Relaxed surfaces of Hf2CuGe4 (Cmcm)

Miller indices refer to the conventional cell with roughly a = 3.8 Å, b = 32.9 Å, c = 3.7 Å. A slab's termination, or an adsorbate's site, needn't be the most stable one. Unless it was free, the lattice is the bulk crystal's, which may come from another functional.

A (010) slab (2 Cu, 8 Ge and 4 Hf atoms), relaxed in r2SCAN:
14
Lattice="3.7544 0 0 0 3.775 0 0 0 29.8187" pbc="T T F"
Ge 0.939 0 7.589
Hf 2.816 1.888 8.19
Ge 2.816 0 10.37
Ge 0.939 1.888 10.374
Hf 0.939 0 12.523
Ge 2.816 1.888 13.322
Cu 2.816 0 14.907
Cu 0.939 1.888 14.912
Ge 0.939 0 16.497
Hf 2.816 1.888 17.296
Ge 2.816 0 19.445
Ge 0.939 1.888 19.449
Hf 0.939 0 21.629
Ge 2.816 1.888 22.229

A (010) slab with F added as an adsorbate (8 Cu, 1 F, 32 Ge and 16 Hf atoms), relaxed in r2SCAN with the first 32 atoms held:
57
Lattice="0 7.5501 0 -7.5089 -3.775 0 0 0 29.8187" pbc="T T F"
Ge -6.57 0 6.339
Ge -2.816 0 6.339
Ge -6.57 3.775 6.339
Ge -2.816 3.775 6.339
Hf -4.693 -1.888 6.94
Hf -4.693 1.888 6.94
Hf -0.939 1.888 6.94
Hf -0.939 5.663 6.94
Ge -6.57 -1.888 9.124
Ge -4.693 0 9.12
Ge -0.939 0 9.12
Ge -6.57 1.888 9.124
Ge -2.816 1.888 9.124
Ge -4.693 3.775 9.12
Ge -0.939 3.775 9.12
Ge -2.816 5.663 9.124
Hf -6.57 0 11.273
Hf -2.816 0 11.273
Hf -6.57 3.775 11.273
Hf -2.816 3.775 11.273
Ge -4.693 -1.888 12.072
Ge -4.693 1.888 12.072
Ge -0.939 1.888 12.072
Ge -0.939 5.663 12.072
Cu -6.57 -1.888 13.662
Cu -4.693 0 13.657
Cu -0.939 0 13.657
Cu -6.57 1.888 13.662
Cu -2.816 1.888 13.662
Cu -4.693 3.775 13.657
Cu -0.939 3.775 13.657
Cu -2.816 5.663 13.662
Ge -6.57 3.775 15.245
Ge -6.57 0 15.256
Ge -2.82 0 15.257
Ge -2.812 3.775 15.257
Hf -4.702 -1.897 16.041
Hf -4.702 1.897 16.041
Hf -0.929 1.878 16.041
Hf -0.929 5.672 16.041
Ge -6.57 -1.888 18.231
Ge -4.685 0.001 18.186
Ge -0.92 0.001 18.21
Ge -6.57 1.891 18.23
Ge -2.816 1.889 18.179
Ge -4.712 3.776 18.21
Ge -0.946 3.776 18.186
Ge -2.816 5.664 18.179
Hf -2.786 0.005 20.348
Hf -2.845 3.78 20.348
Hf -6.57 0.005 20.388
Hf -6.57 3.78 20.715
Ge -4.653 -1.843 20.961
Ge -4.653 1.852 20.961
Ge -0.979 1.933 20.961
Ge -0.979 5.627 20.961
F -6.57 3.779 22.645

A (010) slab with F added as an adsorbate (8 Cu, 1 F, 32 Ge and 16 Hf atoms), relaxed in r2SCAN with the first 32 atoms held:
57
Lattice="0 7.5501 0 -7.5089 -3.775 0 0 0 29.8187" pbc="T T F"
Ge -6.57 0 6.339
Ge -2.816 0 6.339
Ge -6.57 3.775 6.339
Ge -2.816 3.775 6.339
Hf -4.693 -1.888 6.94
Hf -4.693 1.888 6.94
Hf -0.939 1.888 6.94
Hf -0.939 5.663 6.94
Ge -6.57 -1.888 9.124
Ge -4.693 0 9.12
Ge -0.939 0 9.12
Ge -6.57 1.888 9.124
Ge -2.816 1.888 9.124
Ge -4.693 3.775 9.12
Ge -0.939 3.775 9.12
Ge -2.816 5.663 9.124
Hf -6.57 0 11.273
Hf -2.816 0 11.273
Hf -6.57 3.775 11.273
Hf -2.816 3.775 11.273
Ge -4.693 -1.888 12.072
Ge -4.693 1.888 12.072
Ge -0.939 1.888 12.072
Ge -0.939 5.663 12.072
Cu -6.57 -1.888 13.662
Cu -4.693 0 13.657
Cu -0.939 0 13.657
Cu -6.57 1.888 13.662
Cu -2.816 1.888 13.662
Cu -4.693 3.775 13.657
Cu -0.939 3.775 13.657
Cu -2.816 5.663 13.662
Ge -6.57 0.002 15.247
Ge -2.816 0.002 15.247
Ge -6.57 3.773 15.247
Ge -2.816 3.773 15.247
Hf -4.693 -1.888 16.043
Hf -0.929 1.888 16.044
Hf -0.948 5.663 16.044
Hf -4.693 1.888 16.053
Ge -6.564 -1.888 18.222
Ge -4.693 -0.001 18.22
Ge -0.939 0 18.192
Ge -6.578 1.888 18.202
Ge -2.808 1.888 18.202
Ge -4.693 3.776 18.22
Ge -0.939 3.775 18.192
Ge -2.822 5.663 18.222
Hf -6.574 0.011 20.381
Hf -2.812 0.011 20.381
Hf -6.574 3.764 20.381
Hf -2.812 3.764 20.381
Ge -4.693 1.888 21.004
Ge -0.923 1.888 20.97
Ge -0.954 5.663 20.97
Ge -4.693 -1.888 21.348
F -4.693 -1.888 23.133

A (010) slab (8 Cu, 32 Ge and 16 Hf atoms), relaxed in r2SCAN with the first 32 atoms held:
56
Lattice="0 7.5501 0 -7.5089 -3.775 0 0 0 29.8187" pbc="T T F"
Ge -6.57 0 6.339
Ge -2.816 0 6.339
Ge -6.57 3.775 6.339
Ge -2.816 3.775 6.339
Hf -4.693 -1.888 6.94
Hf -4.693 1.888 6.94
Hf -0.939 1.888 6.94
Hf -0.939 5.663 6.94
Ge -6.57 -1.888 9.124
Ge -4.693 0 9.12
Ge -0.939 0 9.12
Ge -6.57 1.888 9.124
Ge -2.816 1.888 9.124
Ge -4.693 3.775 9.12
Ge -0.939 3.775 9.12
Ge -2.816 5.663 9.124
Hf -6.57 0 11.273
Hf -2.816 0 11.273
Hf -6.57 3.775 11.273
Hf -2.816 3.775 11.273
Ge -4.693 -1.888 12.072
Ge -4.693 1.888 12.072
Ge -0.939 1.888 12.072
Ge -0.939 5.663 12.072
Cu -6.57 -1.888 13.662
Cu -4.693 0 13.657
Cu -0.939 0 13.657
Cu -6.57 1.888 13.662
Cu -2.816 1.888 13.662
Cu -4.693 3.775 13.657
Cu -0.939 3.775 13.657
Cu -2.816 5.663 13.662
Ge -6.57 0 15.246
Ge -2.816 0 15.247
Ge -6.57 3.775 15.247
Ge -2.816 3.775 15.247
Hf -4.693 -1.887 16.045
Hf -4.693 1.887 16.045
Hf -0.939 1.888 16.045
Hf -0.939 5.662 16.045
Ge -6.57 -1.889 18.204
Ge -4.694 -0.001 18.197
Ge -0.937 0 18.198
Ge -6.57 1.888 18.206
Ge -2.815 1.887 18.204
Ge -4.694 3.775 18.198
Ge -0.938 3.774 18.197
Ge -2.817 5.662 18.204
Hf -6.57 -0.003 20.383
Hf -2.816 -0.002 20.383
Hf -6.57 3.774 20.383
Hf -2.816 3.773 20.383
Ge -4.693 -1.89 20.987
Ge -4.694 1.885 20.987
Ge -0.939 1.885 20.987
Ge -0.938 5.66 20.987
